Relaxed structures: R-3m TlErS2(0001) on Cmcm Ta3N5(001)

6 cells of TlErS2(0001) on 4 of Ta3N5(001), with [11-20] along [100]; the film is strained by −0.1% and −1.8% in the plane and +0.8% along its normal. The learned potential PET-MAD placed the film on the substrate, for up to three pairs of terminations. DFT then relaxed up to 6 Å on each side of the interface, with the rest of the substrate held and the rest of the film rigid, and the same atoms of each slab alone.

The interface (18 Er, 100 N, 36 S, 60 Ta and 18 Tl atoms), relaxed in r2SCAN+rVV10:
232
Lattice="3.874 0 0 0 20.4808 0 0 0 61.44" pbc="T T F"
N 1.934 2.02 6.549
N 3.871 7.14 6.549
N 1.934 12.26 6.549
N 3.871 17.38 6.549
Ta 3.871 1.461 6.814
Ta 1.934 6.581 6.814
Ta 3.871 11.702 6.814
Ta 1.934 16.822 6.814
N 1.935 4.817 7.271
N 3.872 9.937 7.271
N 1.935 15.057 7.271
N 3.872 20.177 7.271
Ta 1.936 3.241 8.374
Ta 3.873 8.361 8.374
Ta 1.936 13.481 8.374
Ta 3.873 18.601 8.374
N 3.873 2.507 8.484
N 1.936 7.627 8.484
N 3.873 12.748 8.484
N 1.936 17.868 8.484
N 1.939 4.658 9.882
N 0.002 9.778 9.882
N 1.939 14.898 9.882
N 0.002 20.018 9.882
N 1.937 1.987 10.286
N 3.873 7.107 10.286
N 1.937 12.227 10.286
N 3.873 17.347 10.286
Ta 0.002 1.381 10.483
Ta 1.94 6.501 10.483
Ta 0.002 11.621 10.483
Ta 1.94 16.741 10.483
Ta 1.937 3.752 11.696
Ta 0 8.872 11.696
Ta 1.937 13.992 11.696
Ta 0 19.112 11.696
N 0 3.158 11.836
N 1.937 8.278 11.836
N 0 13.398 11.836
N 1.937 18.518 11.836
N 0 0.482 12.303
N 1.937 5.602 12.303
N 0 10.722 12.303
N 1.937 15.842 12.303
Ta 0 2.016 13.647
N 1.937 2.694 13.647
Ta 1.937 7.136 13.647
N 0 7.814 13.647
Ta 0 12.257 13.647
N 1.937 12.934 13.647
Ta 1.937 17.377 13.647
N 0 18.054 13.647
N 0 0.482 14.991
N 1.937 5.602 14.991
N 0 10.722 14.991
N 1.937 15.842 14.991
N 0 3.158 15.459
N 1.937 8.278 15.459
N 0 13.398 15.459
N 1.937 18.518 15.459
Ta 1.937 3.752 15.599
Ta 0 8.872 15.599
Ta 1.937 13.992 15.599
Ta 0 19.112 15.599
Ta 0 1.369 16.832
Ta 1.937 6.489 16.832
Ta 0 11.609 16.832
Ta 1.937 16.729 16.832
N 1.937 1.963 16.972
N 0 7.083 16.972
N 1.937 12.203 16.972
N 0 17.323 16.972
N 1.937 4.639 17.439
N 0 9.759 17.439
N 1.937 14.879 17.439
N 0 19.999 17.439
N 0 2.426 18.783
Ta 1.937 3.104 18.783
N 1.937 7.547 18.783
Ta 0 8.224 18.783
N 0 12.667 18.783
Ta 1.937 13.344 18.783
N 1.937 17.787 18.783
Ta 0 18.464 18.783
N 1.937 4.639 20.127
N 0 9.759 20.127
N 1.937 14.879 20.127
N 0 19.999 20.127
N 1.937 1.963 20.595
N 0 7.083 20.595
N 1.937 12.203 20.595
N 0 17.323 20.595
Ta 0 1.369 20.735
Ta 1.937 6.489 20.735
Ta 0 11.609 20.735
Ta 1.937 16.729 20.735
Ta 1.937 3.752 21.968
Ta 0 8.872 21.968
Ta 1.937 13.992 21.968
Ta 0 19.112 21.968
N 0 3.158 22.108
N 1.937 8.278 22.108
N 0 13.398 22.108
N 1.937 18.518 22.108
N 0 0.482 22.575
N 1.937 5.602 22.575
N 0 10.722 22.575
N 1.937 15.842 22.575
Ta 0 2.016 23.919
N 1.937 2.694 23.919
Ta 1.937 7.136 23.919
N 0 7.814 23.919
Ta 0 12.257 23.919
N 1.937 12.934 23.919
Ta 1.937 17.377 23.919
N 0 18.054 23.919
N 0 0.482 25.263
N 1.937 5.602 25.263
N 0 10.722 25.263
N 1.937 15.842 25.263
N 0 3.158 25.731
N 1.937 8.278 25.731
N 0 13.398 25.731
N 1.937 18.518 25.731
Ta 1.937 3.752 25.871
Ta 0 8.872 25.871
Ta 1.937 13.992 25.871
Ta 0 19.112 25.871
Ta 0 1.387 27.081
Ta 1.937 6.496 27.079
Ta 0 11.632 27.062
Ta 1.937 16.764 27.072
N 1.937 1.988 27.291
N 0 7.101 27.294
N 1.937 12.202 27.275
N 0 17.33 27.252
N 1.937 4.653 27.7
N 0 9.779 27.699
N 1.938 14.882 27.674
N 0.001 20.022 27.674
N 1.937 17.89 29.02
N 0 2.453 29.118
N 1.938 7.622 29.112
N 0 12.705 29.098
Ta 1.937 13.474 29.133
Ta 1.938 3.204 29.18
Ta 0.001 8.395 29.169
Ta 3.874 18.602 29.157
N 1.934 15.006 30.28
N 3.874 20.126 30.346
N 1.938 4.771 30.362
N 0.001 9.91 30.385
Ta 1.935 16.787 30.7
Ta 0 1.403 30.817
Ta 1.938 6.567 30.77
Ta 0 11.72 30.787
N 0 17.335 30.869
N 1.937 1.988 30.963
N 0.001 7.099 31.009
N 1.937 12.244 31.014
Tl 0.013 3.944 32.736
Tl 1.947 9.203 32.872
Tl 1.954 15.885 33.39
S 0.011 1.276 34.733
S 1.947 4.651 34.87
S 0.011 8.008 34.874
S 1.95 11.417 34.895
S 0.013 14.815 35.016
S 1.949 18.174 34.984
Er 1.948 0.097 36.182
Er 0.011 3.42 36.367
Er 1.948 6.865 36.385
Er 0.012 10.244 36.355
Er 1.95 13.593 36.477
Er 0.012 17.182 36.525
S 1.948 2.29 37.829
S 0.011 19.483 37.829
S 0.011 5.71 37.862
S 1.949 9.124 37.886
S 0.012 12.497 37.921
S 1.949 15.9 37.943
Tl 0.013 1.137 40.136
Tl 1.95 4.55 40.136
Tl 0.013 7.964 40.136
Tl 1.95 11.377 40.136
Tl 0.013 14.791 40.136
Tl 1.95 18.204 40.136
S 1.946 0.003 42.412
S 0.009 3.417 42.412
S 1.946 6.83 42.412
S 0.009 10.243 42.412
S 1.946 13.657 42.412
S 0.009 17.07 42.412
Er 1.947 2.273 43.906
Er 0.01 5.686 43.906
Er 1.947 9.1 43.906
Er 0.01 12.513 43.906
Er 1.947 15.927 43.906
Er 0.01 19.34 43.906
S 0.009 1.128 45.403
S 1.946 4.541 45.403
S 0.009 7.955 45.403
S 1.946 11.368 45.403
S 0.009 14.781 45.403
S 1.946 18.195 45.403
Tl 1.95 -0.001 47.668
Tl 0.013 3.412 47.668
Tl 1.95 6.826 47.668
Tl 0.013 10.239 47.668
Tl 1.95 13.653 47.668
Tl 0.013 17.066 47.668
S 1.944 2.293 49.915
S 0.007 5.635 49.934
S 1.944 9.12 49.915
S 0.007 12.462 49.934
S 1.944 15.947 49.915
S 0.007 19.289 49.934
Er 0.007 1.092 51.419
Er 0.007 7.919 51.419
Er 0.007 14.746 51.419
Er 1.944 4.539 51.495
Er 1.944 11.366 51.495
Er 1.944 18.193 51.495
S 0.007 3.338 53.017
S 1.944 6.817 52.954
S 0.007 10.165 53.017
S 1.944 13.644 52.954
S 0.007 16.992 53.017
S 1.944 20.471 52.954
Tl 1.945 2.119 54.882
Tl 1.945 8.946 54.882
Tl 1.945 15.773 54.882

The strained slab of R-3m TlErS2(0001) alone (18 Er, 36 S and 18 Tl atoms), relaxed in r2SCAN+rVV10:
72
Lattice="3.874 0 0 0 20.4808 0 0 0 35.84" pbc="T T F"
Tl 1.95 2.405 7.019
Tl 1.95 9.232 7.019
Tl 1.95 16.059 7.019
S 0.013 1.186 8.871
S 1.95 4.545 8.926
S 0.013 8.013 8.871
S 1.95 11.372 8.926
S 0.013 14.839 8.871
S 1.95 18.199 8.926
Er 0.013 3.433 10.415
Er 1.95 6.817 10.365
Er 0.013 10.26 10.415
Er 1.95 13.644 10.365
Er 0.013 17.087 10.415
Er 1.95 20.47 10.365
S 1.95 2.244 11.893
S 0.013 5.716 11.876
S 1.95 9.071 11.893
S 0.013 12.543 11.876
S 1.95 15.898 11.893
S 0.013 19.37 11.876
Tl 0.014 1.113 14.153
Tl 1.951 4.526 14.153
Tl 0.014 7.94 14.153
Tl 1.951 11.353 14.153
Tl 0.014 14.767 14.153
Tl 1.951 18.18 14.153
S 0.01 3.393 16.429
S 1.947 6.806 16.429
S 0.01 10.22 16.429
S 1.947 13.633 16.429
S 0.01 17.047 16.429
S 1.947 20.46 16.429
Er 1.948 2.249 17.923
Er 0.011 5.662 17.923
Er 1.948 9.076 17.923
Er 0.011 12.489 17.923
Er 1.948 15.903 17.923
Er 0.011 19.316 17.923
S 0.01 1.104 19.421
S 1.947 4.517 19.421
S 0.01 7.931 19.421
S 1.947 11.344 19.421
S 0.01 14.758 19.421
S 1.947 18.171 19.421
Tl 0.014 3.389 21.686
Tl 1.951 6.802 21.686
Tl 0.014 10.216 21.686
Tl 1.951 13.629 21.686
Tl 0.014 17.042 21.686
Tl 1.951 20.456 21.686
S 1.945 2.269 23.932
S 1.945 9.096 23.932
S 1.945 15.923 23.932
S 0.008 5.611 23.951
S 0.008 12.438 23.951
S 0.008 19.265 23.951
Er 0.009 1.068 25.437
Er 0.009 7.895 25.437
Er 0.009 14.722 25.437
Er 1.946 4.515 25.513
Er 1.946 11.342 25.513
Er 1.946 18.169 25.513
S 0.008 3.314 27.035
S 1.946 6.794 26.972
S 0.008 10.141 27.035
S 1.946 13.62 26.972
S 0.008 16.968 27.035
S 1.946 20.447 26.972
Tl 1.946 2.095 28.9
Tl 1.946 8.922 28.9
Tl 1.946 15.749 28.9
